Relaxed structures: P3121 Te(10-10) on I-42d ZnGeAs2(100)

5 cells of Te(10-10) on 2 of ZnGeAs2(100), with [0001] along [010]; the film is strained by +0.0% and −5.0% in the plane and +4.3% along its normal. The learned potential PET-MAD placed the film on the substrate, for up to three pairs of terminations. DFT then relaxed up to 6 Å on each side of the interface, with the rest of the substrate held and the rest of the film rigid, and the same atoms of each slab alone.

The strained slab of P3121 Te(10-10) alone (Te90), relaxed in r2SCAN+rVV10:
90
Lattice="5.655 0 0 0 22.3319 0 0 0 35.84" pbc="T T F"
Te 5.624 0.504 6.708
Te 5.624 4.971 6.708
Te 5.624 9.437 6.708
Te 5.624 13.903 6.708
Te 5.624 18.37 6.708
Te 3.686 3.217 7.711
Te 3.686 7.684 7.711
Te 3.686 12.15 7.711
Te 3.686 16.616 7.711
Te 3.686 21.083 7.711
Te 1.792 0.553 8.804
Te 1.792 5.02 8.804
Te 1.792 9.486 8.804
Te 1.792 13.952 8.804
Te 1.792 18.419 8.804
Te 5.434 2.805 10.807
Te 5.434 7.272 10.807
Te 5.434 11.738 10.807
Te 5.434 16.204 10.807
Te 5.434 20.671 10.807
Te 3.502 1.013 11.87
Te 3.502 5.48 11.87
Te 3.502 9.946 11.87
Te 3.502 14.413 11.87
Te 3.502 18.879 11.87
Te 1.619 2.835 12.94
Te 1.619 7.301 12.94
Te 1.619 11.768 12.94
Te 1.619 16.234 12.94
Te 1.619 20.7 12.94
Te 5.394 0.607 14.832
Te 5.394 5.073 14.832
Te 5.394 9.539 14.832
Te 5.394 14.006 14.832
Te 5.394 18.472 14.832
Te 3.502 3.247 15.904
Te 3.502 7.713 15.904
Te 3.502 12.179 15.904
Te 3.502 16.646 15.904
Te 3.502 21.112 15.904
Te 1.619 0.602 16.974
Te 1.619 5.068 16.974
Te 1.619 9.534 16.974
Te 1.619 14.001 16.974
Te 1.619 18.467 16.974
Te 5.394 2.84 18.866
Te 5.394 7.306 18.866
Te 5.394 11.773 18.866
Te 5.394 16.239 18.866
Te 5.394 20.705 18.866
Te 3.502 1.013 19.938
Te 3.502 5.48 19.938
Te 3.502 9.946 19.938
Te 3.502 14.413 19.938
Te 3.502 18.879 19.938
Te 1.619 2.835 21.008
Te 1.619 7.301 21.008
Te 1.619 11.768 21.008
Te 1.619 16.234 21.008
Te 1.619 20.7 21.008
Te 5.394 0.607 22.899
Te 5.394 5.073 22.899
Te 5.394 9.539 22.899
Te 5.394 14.006 22.899
Te 5.394 18.472 22.899
Te 3.502 3.247 23.972
Te 3.502 7.713 23.972
Te 3.502 12.179 23.972
Te 3.502 16.646 23.972
Te 3.502 21.112 23.972
Te 1.579 0.578 25.039
Te 1.579 5.045 25.039
Te 1.579 9.511 25.039
Te 1.579 13.977 25.039
Te 1.579 18.444 25.039
Te 5.185 2.799 27.043
Te 5.185 7.265 27.043
Te 5.185 11.731 27.043
Te 5.185 16.198 27.043
Te 5.185 20.664 27.043
Te 3.289 1.003 28.197
Te 3.289 5.469 28.197
Te 3.289 9.935 28.197
Te 3.289 14.402 28.197
Te 3.289 18.868 28.197
Te 1.352 2.749 29.174
Te 1.352 7.215 29.174
Te 1.352 11.681 29.174
Te 1.352 16.148 29.174
Te 1.352 20.614 29.174

The interface (As64Ge32Te90Zn32), relaxed in r2SCAN+rVV10:
218
Lattice="5.655 0 0 0 22.3319 0 0 0 60.48" pbc="T T F"
As 1.062 0.611 6.738
As 1.062 11.777 6.738
As 4.942 9.987 6.841
As 4.942 21.153 6.841
Ge 2.905 10.941 8.235
Ge 2.905 22.107 8.235
Ge 0.466 8.264 8.31
Ge 0.466 19.43 8.31
Zn 0.352 2.243 8.394
Zn 0.352 13.409 8.394
Zn 2.192 6.415 8.589
Zn 2.192 17.581 8.589
As 1.391 4.216 9.521
As 1.391 15.382 9.521
As 4.122 1.42 9.598
As 4.322 7.1 9.574
As 4.122 12.586 9.598
As 4.322 18.265 9.574
As 1.526 9.775 9.868
As 1.526 20.941 9.868
Zn 5.608 0.058 11.037
Ge 2.806 2.842 11.037
Ge 5.593 5.573 11.003
Zn 5.608 11.224 11.037
Ge 2.806 14.008 11.037
Ge 5.593 16.739 11.003
Zn 2.9 8.329 11.13
Zn 2.9 19.495 11.13
As 1.417 1.396 12.469
As 4.241 4.187 12.466
As 1.41 6.979 12.469
As 4.241 9.77 12.473
As 1.417 12.562 12.469
As 4.241 15.353 12.466
As 1.41 18.145 12.469
As 4.241 20.936 12.473
Ge 2.828 0 13.883
Zn 0 2.791 13.883
Zn 2.828 5.583 13.883
Ge 0 8.374 13.883
Ge 2.828 11.166 13.883
Zn 0 13.957 13.883
Zn 2.828 16.749 13.883
Ge 0 19.54 13.883
As 4.238 1.396 15.297
As 1.414 4.187 15.3
As 4.245 6.979 15.297
As 1.414 9.77 15.293
As 4.238 12.562 15.297
As 1.414 15.353 15.3
As 4.245 18.145 15.297
As 1.414 20.936 15.293
Zn 0 0 16.711
Ge 2.828 2.791 16.711
Ge 0 5.583 16.711
Zn 2.828 8.374 16.711
Zn 0 11.166 16.711
Ge 2.828 13.957 16.711
Ge 0 16.749 16.711
Zn 2.828 19.54 16.711
As 1.417 1.396 18.124
As 4.241 4.187 18.121
As 1.41 6.979 18.124
As 4.241 9.77 18.128
As 1.417 12.562 18.124
As 4.241 15.353 18.121
As 1.41 18.145 18.124
As 4.241 20.936 18.128
Ge 2.828 0 19.538
Zn 0 2.791 19.538
Zn 2.828 5.583 19.538
Ge 0 8.374 19.538
Ge 2.828 11.166 19.538
Zn 0 13.957 19.538
Zn 2.828 16.749 19.538
Ge 0 19.54 19.538
As 1.414 9.77 20.948
As 1.414 20.936 20.948
As 4.238 1.396 20.952
As 1.414 4.187 20.955
As 4.245 6.979 20.952
As 4.238 12.562 20.952
As 1.414 15.353 20.955
As 4.245 18.145 20.952
Zn 0 0 22.366
Ge 2.828 2.791 22.366
Ge 0 5.583 22.366
Zn 2.828 8.374 22.366
Zn 0 11.166 22.366
Ge 2.828 13.957 22.366
Ge 0 16.749 22.366
Zn 2.828 19.54 22.366
As 1.459 1.323 23.779
As 4.22 4.204 23.756
As 1.423 7.01 23.803
As 4.253 9.774 23.8
As 1.465 12.48 23.793
As 4.202 15.384 23.754
As 1.418 18.165 23.788
As 4.27 20.924 23.786
Zn 5.559 13.874 25.034
Zn 5.598 2.724 25.063
Zn 2.855 5.613 25.215
Ge 0.042 8.459 25.228
Zn 2.834 16.799 25.233
Ge 0.044 19.588 25.22
Ge 2.903 22.289 25.24
Ge 2.908 11.127 25.289
As 1.4 4.065 26.404
As 1.321 15.264 26.363
As 4.169 1.494 26.613
As 4.349 7.02 26.615
As 4.287 18.224 26.631
As 4.191 12.665 26.654
As 1.466 20.935 26.728
As 1.434 9.81 26.795
Ge 5.606 16.592 27.845
Zn 0.122 0.29 27.915
Ge 0.055 5.427 27.864
Zn 2.521 7.904 27.917
Ge 2.307 13.677 27.934
Ge 2.335 2.438 28.02
Zn 0.421 11.766 28.009
Zn 2.714 19.326 28.164
As 3.677 4.385 28.991
As 3.545 15.62 29.156
As 1.747 17.368 29.41
As 1.814 6.16 29.499
Te 4.872 11.841 30.397
Te 0.281 22.155 30.439
Te 4.314 19.851 30.453
Te 5.263 3.534 31.078
Te 5.221 7.562 31.28
Te 5.32 16.084 31.411
Te 3.051 9.893 31.736
Te 3.685 1.305 32.056
Te 1.129 11.867 32.358
Te 3.327 5.587 32.535
Te 3.278 14.725 32.773
Te 3.062 20.467 32.83
Te 1.762 3.068 33.336
Te 1.48 7.695 33.358
Te 1.526 16.74 33.543
Te 5.369 1.059 35.201
Te 5.269 5.58 35.184
Te 5.296 14.541 35.196
Te 5.224 19.123 35.194
Te 5.289 10.103 35.284
Te 3.383 3.795 36.313
Te 3.383 8.261 36.313
Te 3.383 12.728 36.313
Te 3.383 17.194 36.313
Te 3.383 21.661 36.313
Te 1.501 1.15 37.384
Te 1.501 5.617 37.384
Te 1.501 10.083 37.384
Te 1.501 14.549 37.384
Te 1.501 19.016 37.384
Te 5.275 3.388 39.275
Te 5.275 7.855 39.275
Te 5.275 12.321 39.275
Te 5.275 16.788 39.275
Te 5.275 21.254 39.275
Te 3.383 1.562 40.347
Te 3.383 6.028 40.347
Te 3.383 10.495 40.347
Te 3.383 14.961 40.347
Te 3.383 19.427 40.347
Te 1.501 3.383 41.417
Te 1.501 7.85 41.417
Te 1.501 12.316 41.417
Te 1.501 16.782 41.417
Te 1.501 21.249 41.417
Te 5.275 1.155 43.309
Te 5.275 5.622 43.309
Te 5.275 10.088 43.309
Te 5.275 14.554 43.309
Te 5.275 19.021 43.309
Te 3.383 3.795 44.381
Te 3.383 8.261 44.381
Te 3.383 12.728 44.381
Te 3.383 17.194 44.381
Te 3.383 21.661 44.381
Te 1.501 1.15 45.451
Te 1.501 5.617 45.451
Te 1.501 10.083 45.451
Te 1.501 14.549 45.451
Te 1.501 19.016 45.451
Te 5.275 3.388 47.343
Te 5.275 7.855 47.343
Te 5.275 12.321 47.343
Te 5.275 16.788 47.343
Te 5.275 21.254 47.343
Te 3.383 1.562 48.415
Te 3.383 6.028 48.415
Te 3.383 10.495 48.415
Te 3.383 14.961 48.415
Te 3.383 19.427 48.415
Te 1.461 3.36 49.482
Te 1.461 7.826 49.482
Te 1.461 12.293 49.482
Te 1.461 16.759 49.482
Te 1.461 21.226 49.482
Te 5.066 1.114 51.486
Te 5.066 5.58 51.486
Te 5.066 10.047 51.486
Te 5.066 14.513 51.486
Te 5.066 18.98 51.486
Te 3.171 3.784 52.641
Te 3.171 8.251 52.641
Te 3.171 12.717 52.641
Te 3.171 17.183 52.641
Te 3.171 21.65 52.641
Te 1.233 1.064 53.617
Te 1.233 5.53 53.617
Te 1.233 9.997 53.617
Te 1.233 14.463 53.617
Te 1.233 18.93 53.617
